Relaxed surfaces of Hg2InAlGa2S8 (C2)

Miller indices refer to the conventional cell with roughly a = 7.8 Å, b = 10.2 Å, c = 7.8 Å, beta = 90.0°. A slab's termination, or an adsorbate's site, needn't be the most stable one. Unless it was free, the lattice is the bulk crystal's, which may come from another functional.

A (11-2) slab (4 Al, 8 Ga, 8 Hg, 4 In and 32 S atoms), relaxed in r2SCAN+rVV10 with the first 21 atoms held:
56
Lattice="6.47 0 0 3.0275 14.736 0 0 0 28.1015" pbc="T T F"
S 5.969 5.644 12.141
S 4.152 12.86 12.147
S 6.672 2.139 12.313
S 4.678 9.452 12.265
Al 2.382 2.635 12.616
Hg 7.125 10.007 12.618
Ga 6.216 13.689 12.558
S 3.442 0.941 13.663
S 2.362 4.549 13.811
S 1.788 8.199 14.003
S 7.107 12.149 13.97
Hg 4.717 5.3 14.292
In 3.001 12.665 14.29
Ga 3.909 8.983 14.351
S 5.873 3.403 15.468
S 4.248 10.923 15.461
S 4.95 7.418 15.633
S 9.427 14.732 15.586
Hg 2.376 0.55 15.939
Ga 1.467 4.233 15.879
Al 7.13 7.914 15.937
S 2.4 8.447 7.077
S 8.354 12.531 7.363
Hg 4.17 9.76 7.86
Ga 3.763 13.331 8.135
S 1.369 0.601 8.487
S 5.865 7.72 8.701
S 6.296 3.771 8.852
S 5.122 11.687 8.912
Ga 7.941 8.497 9.083
Al 7.313 12.185 9.28
Hg 1.65 5.023 9.616
S 8.225 10.411 10.371
Hg 0.223 0.266 10.611
S 7.254 14.035 10.58
S 3.399 3.044 10.711
S 2.386 7.039 10.683
In 4.809 7.375 10.831
Ga 5.557 3.665 10.933
S 1.319 6.147 17.18
S 7.264 9.775 17.211
S 6.682 13.493 17.303
S 2.341 2.743 17.368
In 4.779 3.004 17.622
Hg 3.196 10.574 17.657
Ga 8.82 14.348 17.741
In 3.167 6.948 18.625
Al 5.603 12.607 18.965
S 5.75 1.374 19.098
S 3.395 12.734 19.074
Ga 6.558 9.428 19.325
S 4.293 8.959 19.413
S 4.276 4.87 19.456
Hg 6.166 6.147 19.961
S 7.806 7.75 20.424
S 6.617 11.366 20.443

A (10-1) slab (6 Al, 12 Ga, 12 Hg, 6 In and 48 S atoms), relaxed in r2SCAN+rVV10 with the first 36 atoms held:
84
Lattice="10.2954 0 0 0 11.0908 0 0 0 31.2357" pbc="T T F"
S 3.775 1.266 12.715
S 6.532 9.787 12.684
S 3.601 6.901 12.811
S 1.474 9.617 12.82
S 6.621 4.244 12.87
S 8.749 6.96 12.88
S 8.922 1.504 12.975
S 1.384 4.074 13.007
Al 0.009 2.77 14.232
Hg 5.107 2.77 14.232
Hg 5.15 8.316 14.232
In 10.262 8.316 14.232
Ga 2.558 11.084 14.157
Ga 2.558 5.547 14.306
S 1.384 1.466 15.456
S 8.922 4.036 15.488
S 6.621 1.296 15.593
S 1.474 7.014 15.643
S 8.749 9.672 15.583
S 3.775 4.275 15.748
S 3.601 9.73 15.652
S 6.532 6.845 15.779
Ga 7.705 2.764 16.929
Al 5.157 5.541 17.004
Hg 10.255 5.541 17.004
Hg 0.002 11.086 17.004
In 5.114 11.086 17.004
Ga 7.705 8.317 17.079
S 6.532 4.236 18.229
S 3.775 6.806 18.261
S 3.601 1.351 18.356
S 8.749 1.409 18.425
S 1.474 4.067 18.365
S 6.621 9.785 18.416
S 8.922 7.045 18.52
S 1.384 9.615 18.552
S 4.101 0.88 7.034
S 1.241 4.343 7.01
S 4.069 6.67 6.952
S 1.241 9.673 7.315
Ga 2.582 5.667 8.224
Ga 2.649 11.028 8.412
Hg 4.352 2.614 8.59
Hg 4.525 8.213 8.67
In 0.379 3.133 8.84
Al 0.378 8.674 9.007
S 1.371 6.925 9.847
S 1.541 1.345 9.924
S 8.885 9.61 9.906
S 8.727 4.062 9.959
S 3.52 4.364 9.976
S 6.596 6.944 9.958
S 6.454 1.368 10.18
S 3.727 9.892 10.19
Al 5.194 0.024 11.429
In 5.162 5.579 11.398
Ga 7.675 8.301 11.37
Hg 10.268 0.066 11.455
Ga 7.648 2.729 11.506
Hg 10.232 5.523 11.455
Ga 2.5 5.582 19.73
In 0.014 2.732 19.838
Hg 5.084 2.788 19.781
Hg 5.121 8.245 19.78
Al 0.046 8.287 19.806
Ga 2.528 0.01 19.865
S 8.875 9.509 21.046
S 1.306 6.943 21.056
S 1.448 1.367 21.278
S 8.668 3.947 21.26
S 3.579 4.249 21.277
S 6.689 6.966 21.312
S 3.737 9.791 21.33
S 6.518 1.386 21.388
Al 5.526 10.728 22.229
In 5.527 5.178 22.396
Hg 9.673 0.098 22.566
Hg 9.5 5.697 22.646
Ga 7.797 8.373 22.824
Ga 7.73 2.643 23.012
S 6.389 9.728 23.92
S 6.389 3.968 24.226
S 9.248 7.431 24.202
S 9.216 1.641 24.284

A (101) slab (6 Al, 12 Ga, 12 Hg, 6 In and 48 S atoms), relaxed in r2SCAN+rVV10 with the first 36 atoms held:
84
Lattice="10.2954 0 0 0 11.0907 0 0 0 31.1487" pbc="T T F"
S 1.474 4.188 12.715
S 8.922 7.065 12.682
S 1.384 9.546 12.718
S 3.601 1.355 12.831
S 8.749 1.425 12.773
S 6.532 4.324 12.885
S 3.775 6.806 12.921
S 6.621 9.683 12.888
Hg 0.002 0.005 14.188
In 5.114 0.005 14.188
Ga 2.558 2.852 14.184
Al 5.157 5.55 14.188
Hg 10.255 5.55 14.188
Ga 2.558 8.248 14.192
S 6.621 1.418 15.488
S 3.775 4.295 15.455
S 6.532 6.776 15.491
S 3.601 9.745 15.545
S 8.749 9.676 15.603
S 1.384 1.554 15.658
S 8.922 4.035 15.694
S 1.474 6.913 15.661
Ga 7.705 0.082 16.957
Al 0.009 2.78 16.961
Hg 5.107 2.78 16.961
Ga 7.705 5.478 16.965
Hg 5.15 8.325 16.961
In 10.262 8.325 16.961
S 8.922 1.525 18.228
S 1.384 4.006 18.264
S 8.749 6.975 18.318
S 1.474 9.738 18.261
S 6.621 4.142 18.433
S 3.601 6.906 18.376
S 6.532 9.874 18.43
S 3.775 1.265 18.466
S 0.954 9.319 6.894
S 1.085 3.74 7.033
S 3.748 7.024 7.002
S 3.975 1.399 7.245
Ga 2.44 8.366 8.218
Ga 2.553 2.747 8.347
Hg 0.682 10.967 8.529
Hg 0.69 5.394 8.665
In 4.747 5.911 8.821
Al 4.75 0.332 8.94
S 3.71 9.685 9.751
S 6.55 1.177 9.916
S 3.623 4.111 9.92
S 6.664 6.962 9.86
S 8.777 4.217 9.957
S 1.535 1.484 10.057
S 1.462 7.195 10.061
S 9.003 9.648 10.1
Hg 5.201 2.783 11.43
In 10.2 2.818 11.358
Ga 7.734 5.605 11.376
Al 10.278 8.339 11.381
Hg 5.122 8.351 11.399
Ga 7.771 10.973 11.41
Hg 0.053 5.547 19.719
Ga 2.623 8.447 19.738
Hg 10.269 11.07 19.75
Ga 2.587 2.725 19.773
In 5.052 5.512 19.791
Al 5.13 11.082 19.768
S 3.856 9.773 21.049
S 6.609 1.135 21.088
S 6.682 6.846 21.091
S 3.63 4.113 21.192
S 8.771 4.219 21.229
S 1.402 7.153 21.232
S 1.516 1.368 21.289
S 8.857 9.736 21.397
Al 9.897 7.998 22.208
In 9.895 2.42 22.327
Hg 5.838 2.936 22.483
Hg 5.83 8.454 22.62
Ga 7.701 5.583 22.801
Ga 7.588 11.055 22.93
S 9.123 6.931 23.904
S 8.895 1.306 24.147
S 6.233 4.59 24.116
S 6.102 10.102 24.255
